Relaxed crystal structures

MnRu6Al5 (Cmmm), relaxed in r2SCAN:
{"group": "Cmmm", "cell": {"a": 4.211, "b": 12.643, "c": 5.963}, "sites": [["Mn", "2a", 0, 0, 0], ["Ru", "4l", 0, 0.5, 0.248], ["Ru", "8n", 0, 0.166, 0.2502], ["Al", "2d", 0, 0, 0.5], ["Al", "4i", 0, 0.3336, 0], ["Al", "4j", 0, 0.3347, 0.5]]}

Ta3MnRu4 (Pmmm), relaxed in r2SCAN:
{"group": "Pmmm", "cell": {"a": 3.196, "b": 4.386, "c": 8.735}, "sites": [["Ta", "1a", 0, 0, 0], ["Ta", "2r", 0, 0.5, 0.2614], ["Mn", "1c", 0, 0, 0.5], ["Ru", "1f", 0.5, 0.5, 0], ["Ru", "1h", 0.5, 0.5, 0.5], ["Ru", "2s", 0.5, 0, 0.2455]]}

Ta3MnRu4 (P4/mmm), relaxed in r2SCAN:
{"group": "P4/mmm", "cell": {"a": 4.424, "c": 6.245}, "sites": [["Mn", "1a", 0, 0, 0], ["Ta", "1c", 0.5, 0.5, 0], ["Ta", "1b", 0, 0, 0.5], ["Ta", "1d", 0.5, 0.5, 0.5], ["Ru", "4i", 0, 0.5, 0.251]]}
